Relaxed structures: P-6m2 NbN(10-11) on P42/mnm TiO2(110)

5 cells of NbN(10-11) on 3 of TiO2(110), with [1-210] along [001]; the film is strained by +4.8% and −3.0% in the plane and −0.5% along its normal. The learned potential PET-MAD placed the film on the substrate, for up to three pairs of terminations. DFT then relaxed up to 6 Å on each side of the interface, with the rest of the substrate held and the rest of the film rigid, and the same atoms of each slab alone.

The interface (35 N, 35 Nb, 72 O and 36 Ti atoms), relaxed in r2SCAN+rVV10:
178
Lattice="2.9574 0 0 0 19.463 0 0 0 46.08" pbc="T T F"
O 0.01 6.484 7.116
O 0.01 12.972 7.116
O 0.01 19.46 7.116
Ti 1.497 0.003 8.178
O 1.484 2.026 8.244
Ti 1.497 6.491 8.178
O 1.484 8.514 8.244
Ti 1.497 12.979 8.178
O 1.484 15.001 8.244
O 1.485 4.46 8.25
O 1.485 10.948 8.25
O 1.485 17.436 8.25
Ti 0.004 3.245 8.572
Ti 0.004 9.732 8.572
Ti 0.004 16.22 8.572
O 0 0.003 9.655
O 0 6.491 9.655
O 0 12.978 9.655
O 0 3.242 10.369
O 0 9.73 10.369
O 0 16.218 10.369
Ti 0.012 -0.001 11.507
Ti 0.012 6.487 11.507
Ti 0.012 12.974 11.507
O 1.478 1.298 11.616
O 1.478 5.187 11.615
O 1.478 7.786 11.616
O 1.478 11.675 11.615
O 1.478 14.273 11.616
O 1.478 18.162 11.615
Ti 1.478 3.243 11.727
Ti 1.478 9.731 11.727
Ti 1.478 16.218 11.727
O 0 3.244 12.903
O 0 9.732 12.903
O 0 16.219 12.903
O 0 0 13.607
O 0 6.488 13.607
O 0 12.975 13.607
Ti 1.479 0 14.877
O 1.479 1.974 14.877
Ti 0 3.244 14.877
O 1.479 4.514 14.877
Ti 1.479 6.488 14.877
O 1.479 8.462 14.877
Ti 0 9.732 14.877
O 1.479 11.001 14.877
Ti 1.479 12.975 14.877
O 1.479 14.949 14.877
Ti 0 16.219 14.877
O 1.479 17.489 14.877
O 0 0 16.147
O 0 6.488 16.147
O 0 12.975 16.147
O 0 3.244 16.851
O 0 9.732 16.851
O 0 16.219 16.851
Ti 0 0 18.121
O 1.479 1.27 18.121
Ti 1.479 3.244 18.121
O 1.479 5.218 18.121
Ti 0 6.488 18.121
O 1.479 7.758 18.121
Ti 1.479 9.732 18.121
O 1.479 11.705 18.121
Ti 0 12.975 18.121
O 1.479 14.245 18.121
Ti 1.479 16.219 18.121
O 1.479 18.193 18.121
O 0 3.244 19.391
O 0 9.732 19.391
O 0 16.219 19.391
O 0 0 20.095
O 0 6.488 20.095
O 0 12.975 20.095
Ti 0.007 3.259 21.328
Ti 1.479 6.501 21.332
O 1.469 8.457 21.345
Ti 0.002 9.746 21.273
Ti 1.478 13.006 21.304
Ti 0.009 16.241 21.346
O 1.49 4.522 21.364
O 1.47 11.048 21.383
O 1.489 14.97 21.362
O 1.492 17.524 21.382
Ti 1.478 19.459 21.36
O 1.495 1.965 21.469
O 2.937 6.472 22.708
O 2.953 13.111 22.694
O 0.045 19.402 22.842
O 2.922 9.697 23.233
O 0.03 16.27 23.349
O 0.053 3.41 23.398
Ti 1.431 9.744 24.422
Ti 2.919 12.95 24.497
Ti 1.497 3.384 24.619
Ti 2.753 6.58 24.581
O 1.439 11.745 24.619
Ti 1.51 16.14 24.637
Ti 0.114 0.11 24.66
O 1.325 7.821 24.848
O 1.624 1.371 24.913
O 1.335 5.347 25.145
O 1.467 14.212 25.135
O 1.567 18.336 25.505
O 2.94 9.922 25.695
O 0.035 16.273 25.849
O 0.201 3.096 26
Nb 1.791 2.345 27.343
Nb 1.012 6.262 27.336
Nb 0.12 17.79 27.275
Nb 1.367 14.065 27.381
Nb 2.492 10.074 27.531
N 0.216 0.623 27.663
N 1.968 4.464 27.85
N 2.644 12.327 27.762
N 0.994 8.459 27.866
N 1.494 16.215 27.906
Nb 1.698 0.139 29.205
Nb 0.504 4.055 29.284
Nb 2.421 7.945 29.334
Nb 1.155 11.874 29.293
Nb 2.95 15.749 29.327
N 0.128 17.968 29.542
N 1.85 2.342 29.552
N 0.784 6.263 29.587
N 1.332 14.057 29.605
N 2.535 10.181 29.678
Nb 0.366 1.872 31.166
Nb 2.181 5.781 31.2
Nb 1.016 9.688 31.226
Nb 2.768 13.576 31.206
Nb 1.579 17.481 31.19
N 1.741 0.22 31.475
N 0.561 4.096 31.505
N 2.365 8.005 31.528
N 1.17 11.909 31.517
N 2.942 15.803 31.517
Nb 2.014 3.617 33.094
Nb 0.832 7.51 33.094
Nb 2.606 11.402 33.094
Nb 1.423 15.295 33.094
Nb 0.24 19.188 33.094
N 0.414 1.947 33.413
N 2.189 5.84 33.413
N 1.006 9.733 33.413
N 2.78 13.625 33.413
N 1.597 17.518 33.413
Nb 1.856 1.444 34.992
Nb 0.673 5.336 34.992
Nb 2.447 9.229 34.992
Nb 1.264 13.121 34.992
Nb 0.082 17.014 34.992
N 2.035 3.675 35.306
N 0.852 7.567 35.306
N 2.627 11.46 35.306
N 1.444 15.352 35.306
N 0.261 19.245 35.306
Nb 0.518 3.181 36.911
Nb 2.292 7.073 36.911
Nb 1.109 10.966 36.911
Nb 2.884 14.858 36.911
Nb 1.701 18.751 36.911
N 1.87 1.498 37.207
N 0.687 5.391 37.207
N 2.462 9.283 37.207
N 1.279 13.176 37.207
N 0.096 17.069 37.207
Nb 0.32 0.938 38.78
Nb 2.095 4.83 38.78
Nb 0.912 8.723 38.78
Nb 2.686 12.616 38.78
Nb 1.503 16.508 38.78
N 0.561 3.352 39.026
N 2.335 7.245 39.026
N 1.152 11.137 39.026
N 2.927 15.03 39.026
N 1.744 18.923 39.026

The strained slab of P-6m2 NbN(10-11) alone (35 N and 35 Nb atoms), relaxed in r2SCAN+rVV10:
70
Lattice="2.9574 0 0 0 19.463 0 0 0 25.6" pbc="T T F"
Nb 1.995 2.5 6.989
Nb 0.812 6.393 6.989
Nb 2.587 10.285 6.989
Nb 1.404 14.178 6.989
Nb 0.221 18.07 6.989
N 0.34 0.758 7.312
N 2.115 4.651 7.312
N 0.931 8.544 7.312
N 2.706 12.436 7.312
N 1.523 16.329 7.312
Nb 1.805 0.315 8.84
Nb 0.622 4.208 8.84
Nb 2.396 8.101 8.84
Nb 1.213 11.993 8.84
Nb 0.03 15.886 8.84
N 1.98 2.522 9.137
N 0.797 6.415 9.138
N 2.571 10.307 9.137
N 1.388 14.2 9.138
N 0.205 18.092 9.137
Nb 0.461 2.049 10.75
Nb 2.236 5.941 10.75
Nb 1.053 9.834 10.75
Nb 2.827 13.726 10.75
Nb 1.644 17.619 10.75
N 1.821 0.373 11.062
N 0.637 4.266 11.062
N 2.412 8.158 11.062
N 1.229 12.051 11.062
N 0.046 15.943 11.062
Nb 2.08 3.772 12.646
Nb 0.897 7.664 12.646
Nb 2.671 11.557 12.646
Nb 1.488 15.449 12.646
Nb 0.305 19.342 12.646
N 0.48 2.102 12.965
N 2.254 5.994 12.965
N 1.071 9.887 12.965
N 2.845 13.779 12.965
N 1.663 17.672 12.965
Nb 1.921 1.598 14.544
Nb 0.738 5.49 14.544
Nb 2.513 9.383 14.544
Nb 1.33 13.276 14.544
Nb 0.147 17.168 14.544
N 2.1 3.829 14.858
N 0.917 7.721 14.858
N 2.692 11.614 14.858
N 1.509 15.507 14.858
N 0.326 19.399 14.858
Nb 0.583 3.335 16.463
Nb 2.358 7.228 16.463
Nb 1.175 11.12 16.463
Nb 2.949 15.013 16.463
Nb 1.766 18.905 16.463
N 1.935 1.653 16.759
N 0.752 5.545 16.759
N 2.527 9.438 16.759
N 1.344 13.33 16.759
N 0.161 17.223 16.759
Nb 0.386 1.092 18.332
Nb 2.16 4.985 18.332
Nb 0.977 8.877 18.332
Nb 2.752 12.77 18.332
Nb 1.569 16.663 18.332
N 0.626 3.506 18.578
N 2.401 7.399 18.578
N 1.218 11.292 18.578
N 0.035 15.184 18.578
N 1.809 19.077 18.578
